Relaxed structures: Fm-3m Au(100) on P212121 KAs(001)

5 cells of Au(100) on 1 of KAs(001), with [031] along [100]; the film is strained by +2.0% and −1.5% in the plane and −0.5% along its normal. The learned potential PET-MAD placed the film on the substrate, for up to three pairs of terminations. DFT then relaxed up to 6 Å on each side of the interface, with the rest of the substrate held and the rest of the film rigid, and the same atoms of each slab alone.

The interface (As16Au30K16), relaxed in r2SCAN+rVV10:
62
Lattice="6.4013 0 0 0 6.6334 0 0 0 48" pbc="T T F"
K 4.195 2.47 7.092
As 1.051 2.151 8.171
K 5.985 5.923 8.567
As 2.663 0.422 9.015
As 5.836 2.9 9.886
K 2.613 4.042 10.4
As 4.288 1.169 10.763
K 1.107 0.986 11.923
K 5.315 4.332 12.77
As 2.109 4.491 13.933
K 3.821 0.719 14.287
As 0.594 6.214 14.87
As 3.795 3.736 15.624
K 0.62 2.598 16.208
As 5.31 5.459 16.562
K 2.114 5.618 17.724
K 4.287 2.302 18.546
As 1.091 2.142 19.708
K 5.781 5.914 20.062
As 2.607 0.419 20.646
As 5.807 2.897 21.4
K 2.58 4.036 21.984
As 4.292 1.174 22.337
K 1.087 1.015 23.5
K 5.246 3.872 24.509
K 3.836 0.624 25.687
As 2.192 4.224 25.711
As 0.467 5.984 26.164
As 3.682 3.671 27.699
K 0.402 2.549 27.96
As 5.434 5.551 28.155
K 2.418 6.524 28.433
Au 2.83 3.754 30.296
Au 0.201 5.049 30.425
Au 5.308 2.479 30.777
Au 1.443 1.298 30.895
Au 4.151 6.585 30.855
Au 2.087 5.759 32.543
Au 0.83 3.317 32.705
Au 4.638 4.514 32.675
Au 6 0.504 32.839
Au 3.385 1.927 32.79
Au 3.992 6.507 34.744
Au 1.487 1.226 34.773
Au 5.325 2.552 34.775
Au 2.751 3.893 34.773
Au 0.189 5.195 34.782
Au 5.949 0.559 36.806
Au 3.389 1.886 36.806
Au 0.828 3.212 36.806
Au 4.669 4.539 36.806
Au 2.109 5.866 36.806
Au 1.465 1.23 38.864
Au 5.306 2.557 38.864
Au 2.745 3.884 38.864
Au 0.185 5.21 38.864
Au 4.026 6.537 38.864
Au 5.947 0.565 40.892
Au 3.386 1.892 40.892
Au 0.826 3.219 40.892
Au 4.667 4.545 40.892
Au 2.106 5.872 40.892

The strained slab of Fm-3m Au(100) alone (Au30), relaxed in r2SCAN+rVV10:
30
Lattice="6.4013 0 0 0 6.6334 0 0 0 24" pbc="T T F"
Au 1.468 1.205 6.951
Au 5.309 2.531 6.951
Au 2.749 3.858 6.951
Au 0.188 5.184 6.951
Au 4.03 6.514 6.951
Au 5.948 0.543 8.956
Au 3.387 1.87 8.956
Au 0.826 3.196 8.955
Au 4.667 4.523 8.954
Au 2.107 5.85 8.954
Au 1.464 1.211 10.992
Au 5.305 2.538 10.992
Au 2.744 3.865 10.992
Au 0.184 5.191 10.992
Au 4.025 6.517 10.992
Au 5.943 0.553 13.026
Au 3.383 1.879 13.026
Au 0.822 3.206 13.026
Au 4.663 4.533 13.026
Au 2.102 5.859 13.026
Au 1.459 1.224 15.084
Au 5.3 2.551 15.084
Au 2.739 3.877 15.084
Au 0.179 5.204 15.084
Au 4.019 6.531 15.084
Au 5.941 0.559 17.112
Au 3.38 1.886 17.112
Au 0.819 3.213 17.112
Au 4.66 4.539 17.112
Au 2.1 5.866 17.112
